Relaxed crystal structures

SrCa2Ag (Cmcm), relaxed in r2SCAN:
{"group": "Cmcm", "cell": {"a": 4.431, "b": 13.34, "c": 10.012}, "sites": [["Sr", "4c", 0, 0.068, 0.25], ["Ca", "8f", 0, 0.3514, 0.0629], ["Ag", "4c", 0, 0.7563, 0.25]]}

SmNiZn2 (Cmcm), relaxed in r2SCAN:
{"group": "Cmcm", "cell": {"a": 4.009, "b": 9.466, "c": 7.267}, "sites": [["Sm", "4c", 0, 0.0613, 0.25], ["Ni", "4c", 0, 0.781, 0.25], ["Zn", "8f", 0, 0.3456, 0.0544]]}

EuMg2Ag (Cmcm), relaxed in r2SCAN:
{"group": "Cmcm", "cell": {"a": 4.479, "b": 10.871, "c": 8.372}, "sites": [["Eu", "4c", 0, 0.0573, 0.25], ["Mg", "8f", 0, 0.3479, 0.056], ["Ag", "4c", 0, 0.7709, 0.25]]}

MgCoGe2 (Cmcm), relaxed in r2SCAN:
{"group": "Cmcm", "cell": {"a": 3.641, "b": 9.208, "c": 7.182}, "sites": [["Mg", "4c", 0, 0.0626, 0.25], ["Co", "4c", 0, 0.7827, 0.25], ["Ge", "8f", 0, 0.3528, 0.0446]]}

MgCoAl2 (Cmcm), relaxed in r2SCAN:
{"group": "Cmcm", "cell": {"a": 3.806, "b": 9.164, "c": 7.084}, "sites": [["Mg", "4c", 0, 0.0553, 0.25], ["Co", "4c", 0, 0.769, 0.25], ["Al", "8f", 0, 0.3451, 0.0602]]}

MgCoGa2 (Cmcm), relaxed in r2SCAN:
{"group": "Cmcm", "cell": {"a": 3.857, "b": 9.288, "c": 6.777}, "sites": [["Mg", "4c", 0, 0.0635, 0.25], ["Co", "4c", 0, 0.7808, 0.25], ["Ga", "8f", 0, 0.3531, 0.0545]]}
